Relaxed point defects in ThMg15 (P-6m2)

Each is one defect in a periodic cell, named by the atoms that it adds and removes. Nearby atoms may have rearranged, and its site needn't be the most stable one. Unless it was free, the lattice is the bulk crystal's, which may come from another functional.

One interstitial H atom (HMg45Th3), relaxed in r2SCAN with the lattice free:
49
Lattice="-0.003 -0.0017 10.3209 9.8206 5.6699 -0.0038 -9.8213 5.6712 0.0019" pbc="T T T"
H -7.954 6.744 0.773
Mg -6.505 3.768 2.471
Mg 0.015 3.816 2.469
Mg -3.265 9.451 2.473
Mg -1.621 0.956 2.647
Mg -3.241 3.772 2.648
Mg 1.65 6.64 2.646
Mg 4.954 6.626 2.649
Mg 0.021 9.451 2.646
Mg 3.293 3.781 2.66
Mg -8.185 6.61 2.742
Mg -4.895 6.624 2.662
Mg -1.601 6.64 2.65
Mg -4.909 2.852 5.154
Mg -1.586 2.853 5.154
Mg 1.627 2.872 5.152
Mg -6.515 5.636 5.154
Mg 6.567 5.64 5.152
Mg -3.249 5.675 5.153
Mg 0.019 5.655 5.152
Mg 3.294 5.681 5.151
Mg -4.868 8.526 5.159
Mg -1.649 8.53 5.154
Mg 1.682 8.533 5.152
Mg -0.001 11.335 5.176
Mg -8.154 6.628 7.614
Mg -1.633 0.958 7.666
Mg -3.255 3.778 7.656
Mg 3.296 3.773 7.65
Mg -4.901 6.631 7.652
Mg -1.608 6.634 7.652
Mg 1.649 6.624 7.654
Mg 4.945 6.623 7.65
Mg 0.017 9.439 7.664
Mg -6.526 3.77 7.828
Mg 0.006 3.796 7.826
Mg -3.26 9.454 7.847
Mg -4.802 2.794 10.312
Mg -1.672 2.813 10.313
Mg 1.701 2.875 10.265
Th -9.741 5.712 10.312
Mg -6.476 5.698 10.267
Th -3.254 5.687 10.316
Th 3.302 5.671 10.314
Mg 0.022 5.777 10.31
Mg 6.579 5.752 10.315
Mg -4.959 8.473 10.313
Mg -1.546 8.484 10.317
Mg 1.604 8.478 10.311

One interstitial B atom (BMg60Th4), relaxed in r2SCAN with the lattice free:
65
Lattice="-0.003 -0.0017 -10.3338 -6.6847 -11.3606 -0.0038 -6.4962 11.2519 0" pbc="T T T"
Mg -6.618 -5.689 -10.326
Mg -11.479 2.73 -10.326
B -4.998 -6.643 -8.951
Mg -9.916 -1.981 -7.9
Mg -3.333 -1.93 -7.89
Mg -6.58 3.695 -7.89
Mg -6.792 -7.678 -7.839
Mg -8.294 -4.776 -7.684
Mg -6.627 -1.968 -7.708
Mg -11.526 0.822 -7.684
Mg -8.261 0.862 -7.708
Mg -4.93 0.898 -7.702
Mg -1.677 0.895 -7.697
Mg -3.306 3.717 -7.697
Mg -4.892 6.547 -7.696
Mg -8.104 6.566 -7.663
Mg -6.515 9.358 -7.696
Mg -4.984 -4.733 -7.645
Mg -9.834 3.667 -7.645
Mg -6.68 -11.35 -5.185
Mg -8.305 -8.552 -5.191
Mg -5.047 -8.508 -5.174
Mg -6.638 -5.752 -5.174
Mg -9.916 -5.745 -5.185
Mg -11.521 -2.907 -5.192
Mg -8.286 -2.883 -5.195
Mg -4.939 -2.86 -5.198
Mg -1.676 -2.802 -5.193
Mg -9.882 -0.118 -5.195
Mg -6.584 -0.057 -5.211
Mg -3.301 -0.06 -5.203
Mg -8.189 2.769 -5.198
Mg -4.946 2.787 -5.203
Mg -6.507 5.566 -5.193
Mg -9.788 5.594 -5.137
Mg -8.257 -4.785 -2.69
Mg -5.022 -4.768 -2.689
Mg -6.628 -1.958 -2.705
Mg -11.515 0.858 -2.69
Mg -8.252 0.856 -2.705
Mg -4.928 0.899 -2.706
Mg -1.68 0.898 -2.702
Mg -9.882 3.651 -2.689
Mg -3.305 3.713 -2.702
Mg -8.128 6.553 -2.708
Mg -4.897 6.557 -2.682
Mg -6.509 9.349 -2.682
Mg -6.746 -7.652 -2.523
Mg -9.919 -1.982 -2.487
Mg -3.322 -1.931 -2.528
Mg -6.576 3.704 -2.528
Mg -5.007 -2.869 -0.073
Mg -8.231 2.715 -0.073
Th -9.884 -5.722 -0.034
Mg -8.144 -2.941 -0.029
Th -13.14 -0.082 -0.034
Mg -9.861 0.034 -0.029
Th -6.561 -0.044 -0.042
Mg -3.271 0.034 -0.044
Mg -1.736 2.742 -0.042
Mg -4.848 2.766 -0.044
Th -9.789 5.594 -0.016
Mg -6.465 5.674 -0.026
Mg -8.058 8.433 -0.026
Mg -4.938 8.395 -0.022

One interstitial O atom (Mg60OTh4), relaxed in r2SCAN with the lattice free:
65
Lattice="-0.0225 0.013 -10.3378 -13.1305 0.029 -0.0283 -6.5904 11.3569 -0.0283" pbc="T T T"
Th -9.896 5.71 -10.362
Mg -13.173 5.797 -10.372
Mg -6.609 5.779 -10.358
Mg -11.599 8.51 -10.363
Mg -5.038 8.5 -10.358
Th -0.032 0.024 -10.334
Th -6.68 0.081 -10.325
Mg -3.308 0.099 -10.335
Mg -1.746 2.818 -10.344
Mg -13.129 3.805 -7.891
Mg -6.578 3.776 -7.878
Mg -16.419 9.503 -7.906
Mg -9.87 9.475 -7.893
Mg -11.448 0.974 -7.706
Mg -4.909 0.955 -7.657
Mg -1.664 0.967 -7.671
Mg -9.837 3.764 -7.706
Mg -3.293 3.787 -7.7
Mg -8.216 6.645 -7.708
Mg -4.953 6.637 -7.702
Mg -14.785 6.653 -7.728
Mg -11.529 6.652 -7.699
Mg -13.141 9.468 -7.686
Mg -6.592 9.458 -7.708
Mg -8.181 0.948 -7.493
Mg -14.751 2.889 -5.215
Mg -11.514 2.873 -5.213
Mg -4.955 2.864 -5.191
Mg -16.435 5.714 -5.217
Mg -13.147 5.667 -5.215
Mg -9.867 5.704 -5.221
Mg -6.586 5.678 -5.21
Mg -11.479 8.547 -5.191
Mg -8.262 8.547 -5.208
Mg -18.069 8.559 -5.238
Mg -14.818 8.553 -5.219
Mg -16.47 11.322 -5.171
Mg -9.87 11.333 -5.191
Mg -6.603 11.359 -5.221
Mg -8.179 2.911 -5.143
Mg -13.123 11.353 -5.147
Mg -11.544 0.973 -2.716
Mg -8.25 0.988 -2.743
Mg -4.899 0.963 -2.662
Mg -1.662 0.955 -2.667
Mg -9.884 3.848 -2.716
Mg -3.269 3.766 -2.697
Mg -14.756 6.642 -2.725
Mg -4.97 6.646 -2.703
Mg -11.518 6.656 -2.695
Mg -8.222 6.659 -2.706
Mg -13.143 9.456 -2.69
Mg -6.607 9.456 -2.706
Mg -16.478 9.399 -2.567
Mg -13.146 3.815 -2.528
Mg -6.518 3.879 -2.538
Mg -9.862 9.471 -2.498
O -8.414 1.083 -0.748
Mg -9.967 0.054 -0.035
Mg -11.463 2.843 -0.046
Mg -4.834 2.809 -0.017
Mg -8.299 2.942 -0.035
Th -3.306 5.686 -0.047
Mg -14.71 8.476 -0.046
Mg -8.157 8.487 -0.03

One interstitial N atom (Mg60NTh4), relaxed in r2SCAN with the lattice free:
65
Lattice="0 0.0032 -10.3313 -6.5063 -11.3666 0.0035 -13.0127 0 0" pbc="T T T"
Mg -16.244 -11.324 -10.302
Mg -9.778 -11.324 -10.302
Mg -13.011 -7.581 -7.895
Mg -6.505 -7.5 -7.869
Mg -9.771 -1.888 -7.863
Mg -3.238 -1.888 -7.863
Mg -17.898 -10.394 -7.697
Mg -14.634 -10.424 -7.68
Mg -11.388 -10.424 -7.68
Mg -8.124 -10.394 -7.697
Mg -16.272 -7.611 -7.686
Mg -9.75 -7.611 -7.686
Mg -14.62 -4.732 -7.702
Mg -11.401 -4.732 -7.702
Mg -8.133 -4.695 -7.68
Mg -4.876 -4.695 -7.68
Mg -13.011 -1.906 -7.681
Mg -6.505 -1.9 -7.68
Mg -14.605 -8.516 -5.194
Mg -11.416 -8.516 -5.194
Mg -8.088 -8.491 -5.198
Mg -4.921 -8.491 -5.198
Mg -16.26 -5.677 -5.205
Mg -13.011 -5.72 -5.187
Mg -9.762 -5.677 -5.205
Mg -6.505 -5.696 -5.182
Mg -11.353 -2.845 -5.191
Mg -8.162 -2.809 -5.177
Mg -4.847 -2.809 -5.177
Mg -1.657 -2.845 -5.191
Mg -13.011 -0.019 -5.185
Mg -9.782 -0.009 -5.181
Mg -6.505 0.003 -5.155
Mg -3.227 -0.009 -5.181
Mg -14.687 -10.399 -2.665
Mg -11.335 -10.399 -2.665
Mg -17.956 -10.301 -2.688
Mg -8.066 -10.301 -2.688
Mg -16.239 -7.562 -2.722
Mg -9.783 -7.562 -2.722
Mg -14.635 -4.725 -2.672
Mg -11.386 -4.725 -2.672
Mg -8.13 -4.719 -2.684
Mg -4.88 -4.719 -2.684
Mg -13.011 -1.934 -2.713
Mg -6.505 -1.915 -2.688
Mg -13.011 -7.605 -2.482
Mg -6.505 -7.567 -2.468
Mg -9.784 -1.838 -2.495
Mg -3.225 -1.838 -2.495
N -6.505 -9.444 -1.331
Th -6.505 -11.323 -0.094
Mg -17.907 -8.563 -0.081
Mg -8.115 -8.563 -0.081
Mg -14.748 -8.617 -0.017
Mg -11.274 -8.617 -0.017
Th -16.29 -5.748 -0.015
Th -9.732 -5.748 -0.015
Mg -13.011 -5.627 -0.026
Mg -6.505 -5.556 -0.01
Mg -14.581 -2.93 -0.018
Mg -11.44 -2.93 -0.018
Mg -8.091 -2.893 -0.02
Mg -4.918 -2.893 -0.02
Th -6.505 -0.03 -0.032

One interstitial Co atom (CoMg60Th4), relaxed in r2SCAN with the lattice free:
65
Lattice="-0.1042 -0.1111 -10.3974 -6.5491 -9.4437 -0.1596 -8.3597 10.5357 0.0424" pbc="T T T"
Mg -5.301 -2.327 -10.378
Th -7.493 0.077 -10.384
Mg -9.419 2.802 -10.375
Mg -3.192 3.608 -10.361
Th -11.845 5.324 -10.393
Mg -7.354 8.828 -10.357
Mg -12.333 2.101 -10.286
Th -5.349 6.168 -10.328
Mg -6.722 -4.927 -10.232
Mg -5.748 -7.046 -8.088
Mg -10.153 -1.931 -7.878
Mg -3.795 -1.118 -7.877
Mg -0.548 -0.723 -7.879
Mg -2.592 1.856 -7.857
Mg -7.86 4.088 -7.917
Mg -8.352 -4.549 -7.833
Mg -12.276 0.442 -7.846
Mg -5.875 1.377 -7.767
Mg -10.116 6.748 -7.784
Mg -4.938 -4.021 -7.725
Mg -6.996 -1.661 -7.66
Mg -9.09 1.077 -7.684
Mg -10.945 3.63 -7.719
Mg -4.801 4.364 -7.67
Mg -6.971 7.079 -7.669
Mg -6.512 -5.3 -5.462
Mg -0.934 1.045 -5.395
Mg -12.563 2.38 -5.444
Mg -2.112 -1.978 -5.307
Mg -4.166 0.619 -5.266
Mg -8.547 -2.804 -5.207
Mg -5.267 -2.353 -5.184
Mg -10.592 -0.159 -5.226
Mg -9.417 2.905 -5.159
Mg -6.307 3.251 -5.173
Mg -3.109 3.615 -5.189
Mg -11.643 5.465 -5.241
Mg -8.41 5.868 -5.203
Mg -5.168 6.307 -5.191
Mg -7.294 8.916 -5.187
Mg -7.401 0.203 -5.146
Mg -5.942 -7.249 -3.271
Mg -0.633 -0.821 -2.772
Mg -2.684 1.761 -2.787
Mg -8.125 -4.788 -2.672
Mg -5.021 -4.308 -2.737
Mg -10.167 -1.921 -2.715
Mg -6.97 -1.714 -2.675
Mg -12.398 0.618 -2.682
Mg -9.141 1.125 -2.658
Mg -5.863 1.39 -2.668
Mg -11.25 3.617 -2.671
Mg -4.731 4.463 -2.657
Mg -10.135 6.704 -2.697
Mg -6.91 7.117 -2.661
Mg -3.808 -1.24 -2.596
Mg -7.932 4.137 -2.495
Co -5.151 -6.462 -0.93
Th -7.135 -8.043 -0.43
Mg -8.588 -2.755 -0.127
Mg -1.985 -1.859 -0.058
Mg -10.581 -0.145 -0.111
Mg -4.044 0.765 -0.066
Mg -6.105 3.162 -0.032
Mg -8.476 6.088 -0.011
